Relaxed structures from a DFT study of F on O's site in amorphous In-Ga-Zn oxide (In:Ga:Zn = 1:3:2)

They can include metastable forms and reference structures, such as a clean host or a free molecule. Learned potentials proposed many of the starting structures, and made any amorphous part.

A periodic cell (FGa36In12O95Zn24, charge +1), relaxed in r2SCAN:
168
Lattice="12.8171 0 0 0 12.8171 0 0 0 12.8171" pbc="T T T"
O 0.097 0.457 0.034
Ga 3.314 10.274 0.12
O 3.249 12.164 0.349
O 12.4 10.783 0.379
O 4.9 9.415 0.556
Ga 0.01 5.142 0.668
Ga 2.888 5.082 0.745
O 11.698 6.596 0.665
O 6.36 7.051 0.751
O 6.321 12.138 0.792
Ga 9.791 0.627 0.918
Zn 4.485 7.529 0.857
O 12.597 3.272 0.97
In 0.264 8.918 1.114
Ga 9.371 9.059 1.225
Ga 4.329 2.73 1.254
O 2.283 9.723 1.538
Zn 7.786 3.382 1.646
Zn 6.25 10.235 1.61
O 8.35 1.389 1.654
O 4.323 4.529 1.74
O 9.009 7.289 1.686
Ga 12.553 12.143 1.674
O 1.431 5.444 1.766
Ga 6.716 0.683 2.004
O 11.038 9.112 2.032
Zn 2.741 0.143 2.121
O 8.135 10.123 2.071
O 6.058 2.465 2.233
O 10.831 12.674 2.237
Ga 7.304 7.026 2.331
O 3.819 6.996 2.549
O 0.792 0.642 2.588
O 3.525 1.787 2.639
Ga 0.138 2.383 2.585
In 10.948 6.958 2.615
O 0.456 7.807 2.861
O 8.856 4.311 2.967
O 11.705 5.068 2.962
O 6.522 5.505 3.067
O 4.983 10.523 3.083
Ga 3.157 10.201 3.171
O 0.071 11.014 3.217
O 11.213 2.256 3.301
Ga 2.216 7.429 3.338
Ga 4.619 5.511 3.432
Ga 10.502 3.91 3.642
O 6.132 0.362 3.721
Zn 0.68 5.146 3.685
O 7.241 8.197 3.789
O 2.71 11.883 3.759
O 1.008 3.258 3.908
Ga 8.234 9.752 3.938
Ga 10.83 0.553 3.992
Ga 5.656 2.213 4.148
In 11.493 9.69 4.077
Ga 7.627 4.727 4.329
O 2.674 8.917 4.336
O 10.481 7.79 4.417
O 4.481 3.787 4.471
O 2.276 5.944 4.451
Ga 5.595 11.561 4.46
Ga 0.925 12.186 4.482
In 2.792 2.503 4.555
O 9.705 10.583 4.686
O 7.186 3.009 4.904
O 9.342 0.704 5.018
O 7.188 10.844 5.005
O 4.9 6.375 5.13
O 12.112 0.055 5.186
O 10.131 4.09 5.437
Zn 6.488 7.447 5.416
O 1.782 0.934 5.471
O 4.646 1.459 5.713
O 7.676 5.843 5.747
O 12.798 5.768 5.748
Zn 11.584 7.347 5.888
O 12.431 9.129 5.898
Zn 1.62 9.208 5.899
In 8.878 2.424 6.074
O 1.373 11.143 6.137
O 4.76 11.309 6.065
In 8.62 11.9 6.136
Ga 1.762 6.011 6.221
In 3.106 12.429 6.377
In 4.689 4.91 6.507
Zn 12.781 1.132 6.739
O 2.593 4.428 6.838
In 11.668 4.477 6.911
O 2.153 7.629 7
O 7.588 1.008 7.083
Ga 5.827 1.788 7.098
Zn 8.929 5.586 7.102
O 6.624 8.492 7.06
Zn 5.703 10.169 7.298
Zn 12.451 10.531 7.296
O 11.363 2.418 7.358
O 5.845 3.587 7.524
O 10.665 6.505 7.463
O 10.151 11.2 7.699
O 8.958 3.566 7.828
O 7.404 11.171 7.937
O 1.379 1.77 8.064
O 4.645 6.362 8.222
Ga 1.748 3.556 8.305
O 12.594 12.428 8.255
Ga 3.329 7.766 8.413
O 0.235 4.601 8.471
O 3.003 12.26 8.46
In 6.526 7.245 8.647
O 4.04 9.493 8.55
Ga 8.819 10.223 8.584
O 5.552 1.096 8.757
Ga 10.224 2.606 8.832
O 7.94 5.758 8.839
Ga 11.007 7.804 8.846
O 12.278 9.115 8.756
Zn 7.125 3.95 8.924
Ga 1.383 0.178 9.123
Ga 10.934 12.236 9.103
O 9.244 8.586 9.202
In 7.549 0.566 9.272
O 9.791 0.86 9.287
Zn 4.02 0.738 9.684
O 2.84 3.785 9.78
O 2.624 6.856 9.847
Ga 3.335 10.747 9.815
Zn 4.002 5.37 10.008
Zn 9.489 5.573 10.017
O 7.667 2.565 10.188
O 10.416 3.83 10.238
O 11.236 6.579 10.208
F 8.832 11.285 10.188
Zn 12.397 4.756 10.302
Zn 0.227 9.845 10.412
O 1.542 11.339 10.352
O 11.501 11.219 10.522
O 2.331 1.098 10.643
O 6.381 7.673 10.64
O 5.678 4.705 10.734
O 4.525 11.93 10.723
O 0.213 2.856 10.973
Zn 8.327 8.472 11.067
O 6.961 0.128 11.241
Ga 2.065 2.9 11.203
O 3.461 9.519 11.256
Ga 1.75 7.04 11.444
Zn 6.219 2.939 11.501
Zn 9.077 2.988 11.55
O 8.841 6.606 11.549
Zn 5.438 9.134 11.46
O 0.749 5.448 11.757
O 0.692 8.509 11.853
O 7.246 9.87 11.913
In 6.916 5.884 11.965
Zn 10.707 7.168 12.003
Ga 7.793 11.566 12.039
Zn 1.655 12.561 11.968
Ga 10.867 10.817 12.151
Ga 5.199 12.796 12.187
O 10.015 9.129 12.273
Ga 12.199 2.083 12.389
O 10.368 1.873 12.505
O 3.242 6.549 12.497
O 5.063 1.794 12.559
O 7.675 3.923 12.625
O 2.819 3.345 12.812
O 9.464 11.882 12.765

A periodic cell (FGa36In12O95Zn24, charge +1), relaxed in HSE06:
168
Lattice="12.8171 0 0 0 12.8171 0 0 0 12.8171" pbc="T T T"
O 0.097 0.454 0.041
Ga 3.336 10.285 0.121
O 3.233 12.16 0.339
O 12.381 10.797 0.395
O 4.908 9.407 0.553
Ga 0.014 5.113 0.662
O 11.62 6.475 0.658
Ga 2.889 5.077 0.751
O 6.362 7.04 0.759
O 6.314 12.155 0.778
Ga 9.778 0.629 0.916
Zn 4.488 7.525 0.878
O 12.589 3.253 0.988
In 0.294 8.968 1.128
Ga 4.327 2.724 1.247
Ga 9.382 9.042 1.233
O 2.301 9.735 1.533
O 8.335 1.388 1.638
Zn 6.25 10.257 1.596
Zn 7.785 3.385 1.651
O 4.322 4.516 1.739
O 9.013 7.285 1.702
Ga 12.528 12.154 1.686
O 1.427 5.398 1.767
Ga 6.702 0.694 1.992
O 11.055 9.09 2.022
Zn 2.717 0.122 2.106
O 8.14 10.108 2.06
O 6.053 2.468 2.241
O 10.814 12.697 2.247
Ga 7.31 7.019 2.333
O 0.775 0.634 2.594
O 3.512 1.764 2.599
Ga 0.134 2.377 2.601
In 10.973 6.941 2.596
O 3.82 6.966 2.561
O 0.483 7.786 2.8
O 8.868 4.293 2.978
O 11.714 5.07 3.021
O 6.536 5.493 3.063
O 4.976 10.537 3.072
Ga 3.161 10.194 3.171
O 0.035 11.014 3.226
O 11.219 2.262 3.33
Ga 2.222 7.417 3.338
Ga 4.636 5.481 3.427
O 6.124 0.369 3.703
Ga 10.507 3.913 3.668
Zn 0.703 5.114 3.689
O 2.687 11.866 3.744
O 7.226 8.197 3.778
O 1.036 3.23 3.909
Ga 8.211 9.751 3.923
Ga 10.832 0.566 4.008
In 11.47 9.677 4.072
Ga 5.679 2.212 4.162
Ga 7.642 4.72 4.326
O 2.662 8.912 4.325
O 10.508 7.774 4.387
Ga 5.585 11.576 4.446
In 2.811 2.443 4.509
O 4.467 3.756 4.465
O 2.255 5.961 4.473
Ga 0.918 12.176 4.485
O 9.687 10.546 4.696
O 7.203 3.008 4.912
O 7.185 10.873 4.963
O 9.359 0.695 5.058
O 4.916 6.322 5.125
O 12.124 0.076 5.188
Zn 6.491 7.419 5.404
O 1.817 0.909 5.467
O 10.133 4.065 5.461
O 4.684 1.448 5.713
O 7.721 5.856 5.712
O 12.793 5.758 5.778
Zn 11.581 7.336 5.877
O 12.416 9.129 5.884
Zn 1.605 9.201 5.891
O 4.75 11.3 6.044
In 8.875 2.419 6.091
O 1.36 11.135 6.137
In 8.621 11.879 6.122
Ga 1.747 6.022 6.238
In 3.092 12.388 6.38
In 4.653 4.896 6.513
Zn 12.776 1.136 6.754
O 2.587 4.462 6.873
In 11.666 4.481 6.926
O 2.143 7.636 7.013
O 7.593 1.018 7.117
Ga 5.831 1.793 7.107
Zn 8.93 5.593 7.097
O 6.577 8.446 7.056
Zn 5.713 10.149 7.263
Zn 12.415 10.526 7.292
O 11.373 2.438 7.384
O 5.845 3.599 7.506
O 10.668 6.507 7.467
O 10.191 11.211 7.701
O 8.96 3.561 7.835
O 7.45 11.105 7.841
O 1.386 1.781 8.056
O 4.62 6.361 8.228
Ga 1.739 3.562 8.312
O 12.597 12.449 8.278
Ga 3.314 7.775 8.425
O 0.225 4.596 8.482
O 3.006 12.271 8.453
In 6.494 7.226 8.648
O 4.024 9.5 8.554
Ga 8.856 10.224 8.557
O 5.566 1.144 8.782
Ga 10.233 2.622 8.846
O 7.933 5.771 8.822
Ga 11.017 7.804 8.848
O 12.285 9.112 8.755
Zn 7.13 3.962 8.906
Ga 1.389 0.191 9.118
Ga 10.941 12.249 9.116
O 9.269 8.599 9.194
In 7.568 0.66 9.294
O 9.801 0.876 9.301
Zn 4.019 0.738 9.669
O 2.827 3.789 9.785
Ga 3.336 10.756 9.818
O 2.622 6.882 9.872
Zn 3.985 5.375 10.01
Zn 9.486 5.593 10.004
F 8.815 11.296 10.149
O 7.676 2.611 10.207
O 10.412 3.846 10.243
O 11.232 6.588 10.209
Zn 12.396 4.766 10.31
O 1.547 11.342 10.341
Zn 0.229 9.849 10.411
O 11.488 11.214 10.529
O 2.319 1.105 10.631
O 6.386 7.685 10.624
O 4.524 11.949 10.723
O 5.672 4.741 10.752
O 0.21 2.863 11.002
Zn 8.328 8.481 11.045
O 6.977 0.134 11.225
Ga 2.058 2.901 11.204
O 3.474 9.542 11.259
Zn 6.222 2.987 11.515
O 8.825 6.616 11.535
Ga 1.745 7.045 11.467
Zn 5.443 9.142 11.452
Zn 9.092 3.028 11.576
O 0.751 5.456 11.764
O 0.684 8.511 11.878
O 7.249 9.886 11.89
In 6.917 5.905 11.966
Zn 10.695 7.16 12.008
Ga 7.809 11.568 12.005
Zn 1.653 12.565 11.958
Ga 5.225 -0.001 12.167
Ga 10.863 10.811 12.157
O 10.012 9.129 12.281
Ga 12.198 2.075 12.405
O 10.368 1.873 12.513
O 3.227 6.556 12.525
O 5.08 1.804 12.556
O 7.68 3.953 12.637
O 2.83 3.35 12.8
O 9.464 11.889 12.753

A periodic cell (FGa36In12O95Zn24, charge -1), relaxed in r2SCAN:
168
Lattice="12.8171 0 0 0 12.8171 0 0 0 12.8171" pbc="T T T"
O 12.753 0.438 0.008
Ga 3.338 10.26 0.108
O 12.565 10.759 0.378
O 2.896 12.02 0.423
O 4.976 9.465 0.503
O 11.731 6.582 0.638
Ga 0.015 5.105 0.692
Ga 9.748 0.524 0.843
Ga 2.945 5.077 0.756
O 6.327 7.039 0.774
O 12.634 3.231 0.949
Zn 4.468 7.614 0.854
O 6.068 12.222 0.931
In 0.364 8.886 1.138
Ga 4.367 2.675 1.204
Ga 9.416 9.124 1.165
Zn 6.362 10.327 1.478
O 8.347 1.32 1.639
Zn 7.786 3.327 1.611
O 9.022 7.346 1.621
O 2.452 9.487 1.575
O 4.409 4.486 1.678
Ga 12.561 12.131 1.672
O 1.465 5.411 1.75
O 11.095 9.102 1.985
Zn 2.771 0.076 2.124
Ga 6.7 0.673 2.061
O 8.221 10.189 2.07
O 10.806 12.606 2.209
O 6.073 2.457 2.257
Ga 7.331 7.056 2.297
O 3.817 6.913 2.52
O 0.821 0.599 2.562
O 3.524 1.752 2.577
Ga 0.2 2.332 2.552
In 10.935 6.935 2.555
O 8.922 4.312 2.829
O 11.745 5.035 2.849
O 0.486 7.794 2.902
O 6.606 5.503 3.036
O 5.12 10.477 3.122
O 11.259 2.19 3.227
Ga 3.292 10.136 3.183
O 0.136 10.982 3.189
Ga 4.714 5.468 3.375
Ga 2.263 7.417 3.382
Ga 10.55 3.847 3.509
Zn 0.693 5.097 3.647
O 7.291 8.221 3.742
O 6.207 0.389 3.811
O 2.78 11.81 3.765
O 1.068 3.209 3.876
Ga 8.301 9.755 3.907
Ga 10.847 0.513 3.965
In 11.614 9.601 4.027
Ga 5.738 2.258 4.205
Ga 7.773 4.748 4.266
O 4.503 3.808 4.438
O 10.516 7.751 4.363
O 2.747 8.892 4.385
In 2.859 2.444 4.533
O 2.23 5.922 4.475
Ga 5.711 11.551 4.488
Ga 0.989 12.128 4.479
O 9.83 10.532 4.634
O 7.284 3.062 4.865
O 12.165 0.034 5.138
O 9.417 0.672 5.098
O 4.947 6.4 5.053
O 7.318 10.835 5.058
O 10.146 4.01 5.277
Zn 6.539 7.455 5.363
O 1.867 0.861 5.465
O 7.821 5.926 5.619
O 4.684 1.555 5.739
O 12.67 5.652 5.698
Zn 11.58 7.328 5.878
O 12.468 9.089 5.889
Zn 1.693 9.169 5.981
In 8.941 2.464 6.098
O 1.4 11.105 6.133
O 4.915 11.363 6.129
Ga 1.604 5.909 6.207
In 8.925 11.755 6.151
In 3.151 12.318 6.423
In 4.585 5.067 6.51
Zn 0.016 1.113 6.701
O 2.554 4.417 6.846
In 11.475 4.454 6.921
O 1.992 7.495 6.981
O 6.68 8.508 6.953
O 7.545 1.334 7.155
Ga 5.765 1.968 7.176
Zn 8.829 5.787 7.158
Zn 6.148 10.338 7.235
O 11.369 2.331 7.325
Zn 12.443 10.473 7.312
O 10.626 6.59 7.447
O 5.782 3.777 7.533
O 9.285 3.813 7.773
O 10.336 11.156 7.78
O 7.71 11.441 7.909
O 1.394 1.79 8.04
O 4.574 6.508 8.244
O 12.69 12.452 8.233
Ga 1.691 3.569 8.309
O 0.143 4.575 8.434
Ga 3.081 7.756 8.441
O 3.231 9.548 8.403
O 3.08 12.34 8.505
In 6.429 7.522 8.7
O 5.522 1.264 8.849
O 7.837 5.894 8.842
Ga 10.958 7.856 8.848
O 12.331 9.063 8.757
Ga 10.303 2.639 8.854
Zn 6.912 4.168 9.044
Ga 8.959 10.502 9.022
Ga 1.437 0.222 9.129
Ga 11.068 12.311 9.101
In 7.568 0.694 9.18
O 9.246 8.658 9.208
O 9.856 0.887 9.315
F 5.921 9.747 9.258
Zn 4.034 0.762 9.81
O 2.789 3.794 9.781
Ga 3.297 10.742 9.809
O 2.494 6.745 9.85
Zn 3.962 5.389 9.983
Zn 9.449 5.573 9.965
O 7.685 2.685 10.109
O 11.212 6.576 10.172
O 10.425 3.847 10.283
Zn 12.374 4.789 10.288
O 1.531 11.368 10.343
Zn 0.322 9.807 10.356
O 11.557 11.201 10.485
O 2.284 1.107 10.682
O 5.652 4.714 10.686
O 6.378 7.601 10.748
O 4.528 11.964 10.832
O 0.168 2.847 10.961
Zn 8.332 8.405 11.051
O 7.229 0.037 11.164
Ga 2.021 2.908 11.213
O 3.5 9.523 11.233
Ga 8.281 11.323 11.274
Zn 5.546 9.273 11.367
Zn 6.212 2.97 11.455
Zn 9.056 3.023 11.538
Ga 1.73 6.989 11.481
O 8.861 6.555 11.56
O 0.733 5.401 11.769
O 0.719 8.488 11.86
In 6.897 5.898 11.982
Zn 10.732 7.158 11.976
O 7.39 9.887 11.991
Zn 1.522 12.521 11.976
Ga 5.574 12.79 12.075
O 10.137 9.114 12.242
Ga 11.046 10.782 12.155
Ga 12.122 2.088 12.37
O 5.143 1.77 12.48
O 10.295 1.899 12.528
O 3.258 6.544 12.495
O 7.633 3.927 12.608
O 9.582 11.823 12.606
O 2.857 3.34 12.788

A periodic cell (FGa36In12O95Zn24, charge -1), relaxed in HSE06:
168
Lattice="12.8171 0 0 0 12.8171 0 0 0 12.8171" pbc="T T T"
O 12.761 0.442 0.018
Ga 3.363 10.267 0.111
O 12.536 10.776 0.387
O 2.895 12.014 0.414
O 4.986 9.454 0.504
O 11.637 6.447 0.623
Ga 0.022 5.078 0.681
Ga 9.742 0.528 0.84
Ga 2.951 5.068 0.757
O 6.335 7.02 0.776
Zn 4.479 7.602 0.867
O 6.075 12.236 0.918
O 12.632 3.215 0.969
Ga 4.37 2.671 1.202
In 0.399 8.951 1.155
Ga 9.428 9.101 1.178
Zn 6.365 10.343 1.467
O 8.337 1.322 1.621
Zn 7.792 3.333 1.611
O 9.03 7.338 1.64
O 2.473 9.503 1.574
O 4.412 4.474 1.673
O 1.465 5.373 1.745
Ga 12.54 12.143 1.677
O 11.115 9.078 1.973
Zn 2.756 0.058 2.117
Ga 6.694 0.683 2.054
O 8.228 10.171 2.062
O 10.795 12.63 2.217
O 6.077 2.461 2.265
Ga 7.339 7.046 2.297
O 3.82 6.885 2.526
In 10.968 6.918 2.535
O 0.812 0.588 2.569
O 3.53 1.727 2.552
Ga 0.206 2.325 2.568
O 8.933 4.297 2.839
O 0.512 7.777 2.841
O 11.762 5.034 2.904
O 6.617 5.496 3.039
O 5.121 10.495 3.121
Ga 3.306 10.126 3.187
O 0.103 10.978 3.191
O 11.275 2.198 3.253
Ga 4.728 5.444 3.374
Ga 2.268 7.401 3.372
Ga 10.559 3.851 3.526
Zn 0.726 5.057 3.647
O 7.275 8.221 3.73
O 2.758 11.785 3.748
O 6.217 0.394 3.801
O 1.111 3.177 3.877
Ga 8.275 9.754 3.897
Ga 10.855 0.53 3.977
In 11.587 9.594 4.019
Ga 5.765 2.268 4.212
Ga 7.788 4.745 4.266
O 10.541 7.737 4.33
O 4.493 3.789 4.423
O 2.744 8.879 4.37
In 2.892 2.383 4.506
O 2.205 5.941 4.495
Ga 5.712 11.568 4.485
Ga 0.986 12.118 4.475
O 9.811 10.501 4.635
O 7.302 3.069 4.878
O 7.315 10.848 5.045
O 12.182 0.05 5.135
O 9.436 0.666 5.125
O 4.961 6.362 5.056
O 10.152 3.989 5.29
Zn 6.544 7.436 5.356
O 1.911 0.826 5.465
O 7.861 5.94 5.593
O 4.728 1.567 5.726
O 12.659 5.64 5.733
Zn 11.563 7.312 5.866
O 12.447 9.083 5.87
Zn 1.664 9.146 5.95
In 8.952 2.465 6.109
O 1.38 11.084 6.127
O 4.906 11.36 6.115
In 8.935 11.739 6.136
Ga 1.584 5.919 6.223
In 3.127 12.252 6.437
In 4.557 5.068 6.519
Zn 0.008 1.111 6.716
O 2.547 4.453 6.878
In 11.463 4.451 6.936
O 1.978 7.503 6.993
O 6.666 8.488 6.951
O 7.558 1.374 7.182
Ga 5.774 1.985 7.176
Zn 8.824 5.795 7.158
Zn 6.158 10.33 7.216
O 11.369 2.336 7.338
Zn 12.415 10.457 7.308
O 5.764 3.792 7.53
O 10.617 6.606 7.451
O 9.318 3.829 7.772
O 10.349 11.168 7.773
O 7.728 11.434 7.871
O 1.398 1.799 8.033
O 4.556 6.516 8.246
Ga 1.68 3.574 8.313
O 12.686 12.471 8.256
O 0.126 4.561 8.444
Ga 3.066 7.767 8.448
O 3.233 9.553 8.422
O 3.068 12.339 8.502
In 6.408 7.516 8.692
O 5.529 1.28 8.845
O 7.82 5.899 8.83
Ga 10.954 7.863 8.847
O 12.327 9.066 8.762
Ga 10.31 2.645 8.862
Ga 8.96 10.514 8.999
Ga 1.436 0.236 9.128
Zn 6.879 4.184 9.054
Ga 11.064 12.314 9.11
In 7.574 0.738 9.19
O 9.254 8.679 9.201
F 5.926 9.755 9.235
O 9.859 0.897 9.32
Zn 4.036 0.753 9.789
O 2.772 3.805 9.785
Ga 3.287 10.748 9.818
Zn 9.444 5.582 9.95
O 2.495 6.776 9.873
Zn 3.945 5.399 9.984
O 7.687 2.709 10.114
O 11.2 6.587 10.169
O 10.422 3.853 10.285
Zn 12.37 4.801 10.294
O 1.529 11.372 10.344
Zn 0.316 9.813 10.364
O 11.546 11.201 10.493
O 2.278 1.115 10.669
O 5.647 4.734 10.697
O 6.373 7.609 10.731
O 4.528 11.979 10.834
O 0.169 2.854 10.989
Zn 8.326 8.42 11.03
O 7.226 0.046 11.144
Ga 2.019 2.91 11.213
O 3.511 9.542 11.24
Ga 8.282 11.34 11.261
Zn 5.55 9.284 11.355
Zn 6.226 2.997 11.472
Zn 9.067 3.043 11.549
O 8.839 6.566 11.538
Ga 1.728 6.998 11.502
O 0.735 5.412 11.771
O 0.716 8.492 11.893
In 6.897 5.915 11.972
Zn 10.71 7.148 11.978
O 7.386 9.906 11.961
Zn 1.527 12.529 11.97
Ga 5.581 12.806 12.066
Ga 11.026 10.778 12.155
O 10.128 9.113 12.251
Ga 12.123 2.085 12.386
O 5.159 1.781 12.484
O 10.3 1.898 12.532
O 3.249 6.544 12.513
O 7.642 3.951 12.611
O 9.577 11.834 12.6
O 2.863 3.339 12.78
